Relaxed structures: amorphous Ge10Te58Se22S10

A learned potential made each cell by melting and quenching, and DFT then relaxed it at 0 K.

A cell of the glass, with its volume free (10 Ge, 10 S, 22 Se and 58 Te atoms), relaxed in r2SCAN+rVV10:
100
Lattice="15.0615 0 0 0 15.0615 0 0 0 15.0615" pbc="T T T"
Te 14.537 11.544 0.195
Te 9.374 8.413 0.349
Te 1.263 1.487 0.558
Te 5.786 5.261 0.6
Te 3.931 11.261 0.619
Te 14.658 4.139 0.757
Te 1.843 12.966 0.891
Te 0.591 9.195 1.192
Te 10.583 0.567 1.409
Te 12.76 6.135 1.451
Se 8.64 11.964 1.648
Te 7.979 3.981 1.721
Te 12.413 13.678 1.84
S 7.061 0.317 2.525
Te 9.509 6.459 2.712
Se 3.59 9.727 2.664
Te 14.649 2.245 2.792
Te 10.854 11.466 2.759
Te 2.159 4.443 3.339
S 7.05 8.919 3.316
Ge 7.66 13.351 3.334
Se 10.285 2.244 3.359
Se 3.882 0.242 3.625
Te 14.597 7.648 3.831
Te 4.438 2.807 4.095
Se 10.615 8.592 4.096
Ge 5.455 10.251 4.079
Ge 8.311 1.117 4.242
Se 5.6 12.586 4.244
Te 1.507 14.648 4.197
Te 4.347 5.988 4.307
Se 12.803 3.982 4.443
Te 14.168 11.834 4.759
Se 9.152 14.073 5.024
Ge 8.489 8.699 5.066
Te 9.926 5.247 5.381
Te 1.655 8.497 5.385
Se 6.984 2.432 5.6
Te 14.418 5.489 5.718
Se 1.203 11.025 5.941
S 4.787 9.545 6.106
Te 12.417 1.371 6.231
Se 7.957 6.697 6.262
Se 8.449 10.664 6.418
Te 12.036 11.826 6.458
Te 3.756 5.962 7.026
Te 1.293 14.623 6.962
Te 5.3 0.116 7.11
Te 1.557 2.253 7.379
Ge 6.39 10.254 7.513
Te 12.353 6.603 7.708
Te 3.831 12.977 8.001
Te 12.093 14.133 7.992
Te 13.935 2.66 8.083
Te 5.071 3.786 8.071
Te 9.553 3.509 8.306
Se 6.765 8.373 8.941
S 5.907 11.928 8.878
Te 8.666 14.538 8.952
Se 14.626 9.213 9.113
S 3.167 9.358 9.089
Te 7.361 4.788 9.339
Se 6.322 0.562 9.397
S 1.158 5.675 9.354
Ge 14.293 6.87 9.447
Te 14.668 13.082 9.789
Te 10.668 7.334 9.968
Te 11.284 10.004 10.244
Te 9.854 1.53 10.269
Ge 4.921 8.771 10.349
Ge 1.445 9.76 10.466
Te 3.735 2.216 10.858
S 4.556 6.693 11.111
Se 13.002 2.051 11.235
Ge 0.487 4.861 11.345
Te 8.69 10.512 11.275
Se 1.437 11.998 11.264
Se 0.266 2.5 11.421
S 13.647 6.05 11.476
Te 12.606 13 11.732
Se 5.348 10.27 12.183
Se 5.796 2.792 12.329
S 1.467 8.644 12.403
Te 4.358 13.457 12.433
Se 2.817 0.413 12.458
Te 8.815 5.201 12.607
Te 12.972 10.438 12.635
Ge 3.036 7.067 12.676
Se 2.057 4.986 13.118
Te 8.397 14.571 13.092
Te 9.413 12.026 13.43
Te 10.707 7.035 13.513
Te 12.369 1.646 13.768
Te 6.091 8.583 13.966
Te 14.517 15.001 14.108
Te 9.097 3.096 14.323
Te 6.069 14.105 14.479
Te 14.202 7.528 14.582
S 3.89 7.732 14.633
Te 4.842 2.868 14.703

A cell of the glass, with its volume free (10 Ge, 10 S, 22 Se and 58 Te atoms), relaxed in r2SCAN+rVV10:
100
Lattice="15.0171 0 0 0 15.0171 0 0 0 15.0171" pbc="T T T"
Te 13.635 6.678 0.413
Te 2.16 10.893 0.359
Ge 11.457 5.203 0.515
Te 13.474 14.003 0.479
Te 8.482 10.493 0.608
Te 5.031 5.369 0.754
Te 5.019 0.897 1.081
Te 9.172 6.314 1.133
Te 14.271 3.089 1.218
Te 9.396 14.795 1.207
Te 6.149 11.939 1.633
Se 11.81 3.288 1.918
Te 1.544 12.886 2.203
Te 8.375 2.226 2.306
Te 2.056 5.318 2.333
Te 11.887 14.801 2.543
Te 2.808 2.719 2.875
Te 13.975 10.619 2.891
Te 11.686 8.96 3.078
Te 2.753 8.738 3.248
Te 9.789 11.039 3.519
Te 6.86 9 3.725
Se 4.885 7.37 3.759
Te 7.648 13.372 3.829
Se 10.23 5.314 4.208
Te 0.035 5.742 4.24
Te 3.4 12.249 4.248
S 14.886 14.661 4.222
Te 4.911 3.165 4.706
Se 8.602 1.659 4.796
Te 3.791 14.924 4.947
Se 14.625 10.945 5.345
Ge 10.245 3.247 5.462
Te 1.296 7.925 5.476
Ge 1.357 0.322 5.801
Se 12.451 2.394 5.759
Ge 14.092 13.223 5.787
S 0.765 2.487 5.872
Se 12.752 7.886 6.094
Te 6.249 12.421 6.104
Se 11.787 13.747 6.195
Te 3.767 5.027 6.311
Ge 9.474 6.176 6.297
Te 10.714 11.444 6.259
Te 7.078 9.743 6.385
S 7.428 6.872 6.786
S 10.672 8.018 6.84
Ge 2.055 3.417 7.446
Se 9.495 4.147 7.528
Se 0.574 13.902 7.54
Te 3.129 10.81 7.635
Ge 12.322 2.55 8.15
Se 6.328 3.032 8.248
Te 14.208 8.012 8.237
Te 6.754 0.555 8.442
Se 10.472 1.11 8.577
S 1.018 5.046 8.609
Te 8.768 11.852 8.808
Se 2.767 1.668 8.882
S 12.36 4.667 8.888
Se 4.454 7.553 8.944
Te 13.898 10.649 9.069
S 14.211 1.87 9.155
Te 8.391 7.511 9.172
Ge 14.362 4.033 9.693
Te 4.818 10.102 9.755
Te 1.565 10.346 9.882
Te 4.433 3.23 9.98
Se 10.632 10.853 10.228
Te 6.182 6.426 10.417
S 5.233 12.812 10.42
Ge 9.603 1.765 10.696
S 9.173 3.994 10.767
Se 7.506 0.611 10.871
Te 13.853 13.684 10.873
Te 12.009 7.37 11.298
Te 7.332 12.341 11.372
Te 2.91 6.114 11.741
Te 9.579 8.811 11.745
Te 11.278 13.66 11.78
Se 14.361 4.565 11.996
Te 13.526 9.396 12.285
Se 6.851 10.046 12.285
Se 10.962 1.122 12.52
Te 1.698 3.812 12.698
Te 2.675 14.19 12.679
Ge 9.151 4.287 12.983
Te 0.479 12.549 12.987
Te 5.511 3.965 13.43
S 11.304 4.265 13.493
Te 8.209 6.665 13.554
Te 2.342 7.804 13.831
Te 14.039 1.374 14.101
Se 7.705 2.718 14.066
Se 4.472 11.031 14.331
Se 9.817 12.217 14.448
Te 2.468 0.985 14.745
Te 6.529 14.065 14.775
Te 4.88 8.072 14.888
Te 12.412 9.117 14.971

A cell of the glass, with its volume free (10 Ge, 10 S, 22 Se and 58 Te atoms), relaxed in r2SCAN+rVV10:
100
Lattice="15.0177 0 0 0 15.0177 0 0 0 15.0177" pbc="T T T"
Te 5.225 2.932 0.048
Te 0.103 10.956 0.149
Te 8.556 12.54 0.073
Te 12.776 5.788 0.343
Te 1.029 2.103 0.775
Se 10.832 0.017 0.977
Te 11.73 10.43 1.332
Te 13.227 14.206 1.374
Te 10.557 4.28 1.51
Te 9.704 8.479 1.464
Te 3.026 0.387 1.628
Te 7.878 3.249 2.217
Te 2.626 11.338 2.184
Te 4.92 8.631 2.477
S 4.66 12.585 2.745
Se 0.143 5.243 2.801
Te 6.627 5.641 2.826
Se 13.588 9.587 2.813
Te 14.334 1.364 2.858
Te 2.096 6.982 2.867
Te 1.172 13.642 3.024
Te 6.524 11.062 3.205
Te 3.642 4.213 3.658
Te 11.416 6.2 3.971
Te 7.132 13.909 4.015
Te 9.83 14.051 3.994
Te 4.887 1.76 4.148
Te 13.563 12.327 4.534
Te 1.019 3.692 4.639
Te 11.751 3.529 4.719
Te 1.071 8.719 4.786
Se 10.451 9.871 4.861
Te 8.724 2.3 5.317
Se 6.776 8.686 5.296
Te 7.183 6.017 5.702
Se 12.881 14.488 5.897
Se 12.848 7.033 6.006
Se 3.73 11.378 6.061
Te 6.24 3.074 6.273
Ge 8.599 9.761 6.38
Se 2.01 14.819 6.421
S 3.886 6.747 6.574
Te 10.639 13.35 6.607
Ge 11.518 8.814 6.717
Te 14.744 11.04 6.723
Ge 1.819 7.513 6.969
Se 7.856 11.947 7.063
Ge 3.529 13.31 7.418
Te 11.996 3.484 7.464
Se 3.15 3.26 7.73
S 0.475 5.949 7.896
Se 5.517 14.537 7.864
Te 9.266 3.135 8.026
Se 9.579 8.395 8.057
Se 12.744 10.306 8.117
Ge 1.994 1.262 8.29
S 14.814 1.596 8.313
Ge 3.458 10.428 8.25
S 6.841 5.91 8.435
Ge 4.943 6.984 8.553
S 1.72 9.057 8.592
Te 9.195 0.078 9.023
Ge 1.995 4.833 9.114
Te 5.597 9.404 9.259
S 2.794 12.296 9.284
Te 8.656 12.212 9.566
Ge 4.874 0.146 10.071
S 2.633 0.45 10.272
Se 3.535 6.179 10.308
Ge 14.41 2.285 10.382
S 12.283 2.769 10.404
S 5.893 2.108 10.46
Se 10.784 6.738 10.914
Te 9.454 4.33 11.04
Se 0.854 4.057 11.063
Se 13.011 6.029 11.1
Te 8.005 1.294 11.321
Te 7.023 5.404 11.568
Se 5.458 13.449 11.605
Te 0.322 8.067 11.932
Te 2.551 9.849 12.017
Te 12.074 0.268 12.065
Se 14.65 0.625 12.069
Se 9.02 9.278 12.48
Te 9.519 13.23 12.552
Te 1.167 12.083 12.866
Te 12.208 12.589 12.918
Te 12.81 4.236 13.037
Te 3.272 3.151 13.129
Te 6.756 8.721 13.559
Te 4.215 14.3 13.72
Te 10.295 7.509 13.897
Te 13.018 9.393 13.948
Te 3.51 6.04 14.133
Te 7.477 4.449 14.262
Te 0.824 6.662 14.3
Te 11.099 2.003 14.373
Te 6.215 11.284 14.448
Se 6.205 0.512 14.752
Te 3.835 8.996 14.906

A cell of the glass, with its volume free (10 Ge, 10 S, 22 Se and 58 Te atoms), relaxed in r2SCAN+rVV10:
100
Lattice="15.0087 0 0 0 15.0087 0 0 0 15.0087" pbc="T T T"
Te 12.316 1.145 0.29
S 8.877 11.96 0.454
Se 2.947 5.739 0.659
Te 5.014 10.707 0.72
Te 13.716 6.985 0.861
Te 12.871 3.793 1.066
Ge 10.994 12.276 1.118
Te 5.823 5.323 1.37
Te 9.818 0.623 1.541
Te 5.383 2.254 1.498
Se 8.438 5.079 1.677
Te 5.698 14.279 1.724
Se 11.89 10.284 2.033
Ge 10.074 8.775 2.186
Te 2.269 12.392 2.284
Te 0.36 8.496 2.476
Te 14.814 13.704 2.518
Se 7.889 9.249 3.03
Se 10.877 13.763 2.963
S 11.195 7.136 3.232
Te 14.291 2.838 3.327
Te 7.95 3.651 3.767
Te 4.622 7.493 3.808
Te 2.5 1.094 3.854
Te 1.386 6.522 4.149
Te 4.588 14.232 4.256
Te 10.345 2.439 4.352
Te 1.927 10.647 4.383
Te 7.054 0.702 4.777
Te 3.855 3.519 4.8
Te 14.088 5.109 4.861
Se 7.91 12.417 5.198
Te 0.102 14.137 5.212
Te 4.562 9.964 5.311
Ge 8.215 10.015 5.267
Te 13.253 12.001 5.318
Ge 10.914 7.729 5.38
S 10.392 9.867 5.722
Te 4.914 6.031 6.089
Se 9.319 6.202 6.127
Se 13.056 7.734 6.44
Se 13.021 1.904 6.476
Te 11.208 3.938 6.606
Se 6.777 9.07 6.848
S 3.622 0.411 7.328
Ge 3.509 2.686 7.272
Te 7.582 0.954 7.488
S 1.396 3.446 7.476
Te 7.188 3.775 7.47
Te 10.712 14.146 7.609
Te 7.6 12.729 7.699
Te 1.976 8.244 7.801
Te 12.499 12.023 7.916
Se 5.049 12.309 8.094
Te 1.677 10.91 8.597
Se 0.085 14.804 8.614
Ge 13.336 1.403 8.737
Te 12.154 8.441 8.746
Se 4.993 3.788 8.801
Te 8.476 6.994 8.864
Ge 4.47 14.383 9.189
Te 4.376 7.754 9.305
Te 10.985 6.044 9.632
Te 14.959 6.966 9.637
Se 11.302 0.503 9.696
Ge 1.054 3.45 9.673
Se 9.721 11.058 9.918
S 13.888 3.091 10.12
Te 9.063 3.276 10.398
Te 7.459 10.075 10.547
Te 14.692 11.012 10.476
S 2.865 13.471 10.531
Ge 1.3 0.057 10.633
Te 6.528 0.417 10.55
Se 1.713 5.439 10.742
Se 2.592 2.026 10.787
Te 4.113 9.612 11.264
Se 7.066 4.345 11.556
Te 7.521 6.916 11.553
Te 10.965 12.46 12.021
Te 13.067 6.543 12.198
Se 0.504 9.599 12.449
S 0.022 14.744 12.442
Te 10.658 2.412 12.582
S 7.225 11.186 12.684
Te 7.071 14.769 13.301
S 10.443 9.186 13.448
Te 14.943 1.91 13.527
Te 3.534 7.749 13.5
Ge 9.314 11.102 13.466
Te 11.074 4.96 13.573
Te 3.433 4.101 13.785
Te 0.258 5.955 13.781
Se 3.643 11.757 13.867
Te 1.162 11.144 14.375
Se 12.365 13.027 14.353
Te 7.312 2.217 14.496
Se 5.69 8.497 14.595
Te 9.256 7.702 14.936
Te 2.326 1.884 14.962

A cell of the glass, with its volume free (10 Ge, 10 S, 22 Se and 58 Te atoms), relaxed in r2SCAN+rVV10:
100
Lattice="14.9782 0 0 0 14.9782 0 0 0 14.9782" pbc="T T T"
Te 0.797 11.874 0.184
S 2.645 13.469 0.385
Te 14.758 1.138 0.6
Te 11.866 13.347 0.714
Se 13.515 9.495 0.946
Te 6.21 3.266 0.994
Se 5.008 11.045 0.951
Ge 6.996 12.384 0.951
Se 6.688 14.774 0.958
Te 1.79 7.875 1.861
Te 11.516 10.793 1.895
Te 1.186 3.097 1.981
Te 4.39 7.023 2.315
Te 9.62 7.788 2.52
Se 10.683 14.671 2.575
Te 13.095 5.31 2.738
Se 8.49 11.878 2.711
Te 10.129 5.109 2.851
Te 12.254 1.635 3.164
Te 7.112 4.512 3.309
Te 14.873 13.81 3.297
Te 1.813 11.746 3.441
Te 5.62 9.098 3.733
Se 5.146 13.472 3.872
Te 2.277 0.84 4.165
Te 7.95 1.51 4.225
Te 13.574 7.394 4.385
Te 2.338 5.555 4.516
Ge 7.283 12.693 4.619
Se 4.632 1.926 4.698
Se 0.684 10.138 4.997
Se 9.207 7.85 5.18
Te 13.383 13.356 5.62
Se 8.464 14.38 5.774
Te 12.843 1.085 5.865
Te 6.2 7.49 5.905
Te 9.569 10.251 5.953
S 7.051 10.959 5.962
Ge 4.172 13.29 6.047
S 0.818 4.448 6.098
Te 8.842 3.281 6.203
Te 4.508 3.956 6.211
S 12.371 9.817 6.173
S 2.198 14.38 6.18
Ge 14.027 5.832 6.39
Se 12.069 4.435 6.534
Te 3.357 7.614 6.498
S 3.797 11.144 6.623
Te 1.505 11.183 7.289
Se 5.753 14.21 7.599
Se 11.038 12.75 7.821
Ge 12.067 10.614 8.146
Te 9.03 6.137 8.186
Te 2.527 1.601 8.39
Se 14.141 7.07 8.395
Se 5.822 3.209 8.536
Te 8.84 1.945 8.608
Te 3.047 5.923 8.566
Ge 12.135 4.015 8.901
Te 6.325 5.685 8.953
Se 5.399 9.425 9.188
Te 11.57 1.467 9.26
S 10.888 9.209 9.471
S 13.76 10.86 9.645
Te 4.012 14.44 9.557
Te 7.899 9.396 9.692
Te 14.452 4.911 9.806
Se 2.404 12.602 9.778
Se 10.566 5.409 10.099
Te 7.751 12.199 10.084
Te 14.78 0.459 10.195
Te 10.296 13.043 10.287
Te 3.241 3.03 10.647
Te 1.885 8.971 10.835
Ge 12.409 9.714 11.029
Ge 4.34 9.752 11.271
Te 0.653 2.563 11.877
Te 7.553 1.142 12.011
Se 13.409 7.873 12.121
Te 13.414 14.01 12.137
S 4.509 11.815 12.181
Te 2.323 6.709 12.379
Te 12.301 3.317 12.519
Te 8.119 5.073 12.492
Te 0.227 11.892 12.458
Te 8.978 7.668 12.685
S 5.468 8.664 12.892
Se 11.314 10.729 12.896
Te 9.641 14.929 13.373
Ge 5.742 10.729 13.693
Te 5.489 0.28 13.789
Se 7.951 11.601 13.911
Te 1.857 0.325 13.965
Te 5.804 5.139 14.037
Ge 12.268 8.824 13.99
Te 1.851 8.875 14.296
Te 13.439 5.045 14.392
Te 10.798 2.106 14.587
Te 1.197 4.631 14.557
Se 10.626 7.225 14.7

A cell of the glass, with its volume free (10 Ge, 10 S, 22 Se and 58 Te atoms), relaxed in r2SCAN+rVV10:
100
Lattice="14.9066 0 0 0 14.9066 0 0 0 14.9066" pbc="T T T"
Se 0.205 3.968 0.156
Te 9.016 8.445 0.224
Te 9.623 0.758 0.394
Te 7.222 6.107 0.368
Ge 1.877 5.653 0.516
Se 0.926 7.842 0.643
S 12.859 10.31 0.591
Te 1.75 0.701 0.781
Te 4.932 3.823 0.918
Te 11.328 6.577 0.931
Ge 2.58 13.123 0.867
Ge 14.198 12.078 0.986
Se 8.185 13.692 1.239
Se 4.825 12.653 1.626
Te 11.602 2.631 1.692
Se 1.292 11.498 2.086
Te 5.591 1.523 2.224
Te 13.706 4.703 2.182
S 3.299 5.215 2.213
Te 12.702 13.811 2.271
Te 5.469 8.398 2.607
Se 2.143 1.548 3.147
Te 8.163 8.328 3.494
Te 12.001 8.724 3.495
Te 10.025 12.098 3.452
Te 8.184 5.466 3.606
Te 14.487 1.553 3.917
Te 4.249 10.409 4.004
S 7.739 11.32 4.022
Te 7.595 1.869 4.105
Te 0.914 6.862 4.06
Te 5.631 5.578 4.838
Te 14.171 13.748 4.815
Te 11.5 2.379 5.118
Te 12.159 6.403 5.055
Se 11.5 10.773 5.083
Te 5.372 13.833 5.207
Te 0.227 9.397 5.27
Te 2.578 3.427 5.963
Te 2.688 13.84 6.011
Te 14.714 3.347 6.193
Te 2.607 6.236 6.221
Te 2.809 9.471 6.239
Te 6.046 1.715 6.416
Te 7.305 11.975 6.401
Te 10.229 0.452 6.555
Te 9.912 6.062 6.554
Te 6.439 4.469 7.192
Te 0.021 12.026 7.344
S 5.56 8.117 7.643
Te 9.175 9.8 7.836
Te 2.768 0.688 8.207
Te 12.299 12.191 8.173
Te 13.967 1.244 8.408
Te 13.925 7.085 8.372
Se 3.927 11.542 8.576
Se 14.843 4.719 8.803
Ge 7.346 8.362 9.008
Te 11.361 6.697 9.096
Te 12.377 3.449 9.168
Ge 4.478 9.321 9.239
Te 7.353 13.492 9.221
Te 10.268 1.248 9.283
S 8.166 6.344 9.649
Se 2.407 8.321 9.732
Te 7.641 2.373 9.873
Se 4.548 3.118 9.897
Te 3.707 5.688 9.867
Te 9.145 11.59 10.15
Te 0.335 10.618 10.513
Te 4.994 12.785 10.542
Te 2.057 14.217 10.528
Se 6.233 9.374 10.838
Te 14.268 0.112 10.94
Te 12.901 12.151 10.865
Ge 2.121 5.217 11.896
Ge 8.49 6.496 11.894
Se 1.461 2.931 11.998
S 0.352 6.552 11.963
Te 3.963 2.365 12.243
Se 9.93 4.667 12.464
Se 9.425 8.581 12.523
Se 9.534 13.28 12.462
Te 7.524 1.921 12.57
Se 3.349 8.936 12.558
S 14.452 9.75 12.718
Se 6.359 6.251 12.858
Se 6.033 14.771 13.076
Ge 1.125 8.277 13.209
Te 11.96 6 13.266
Se 2.916 12.34 13.517
S 3.333 5.649 13.738
S 6.798 11.143 13.715
Ge 7.674 13.186 13.85
Se 14.587 13.19 13.823
Te 12.434 2.157 13.987
Te 12.056 14.134 14.137
Se 11.305 11.377 14.27
S 4.305 9.041 14.617
Ge 4.751 11.242 14.599
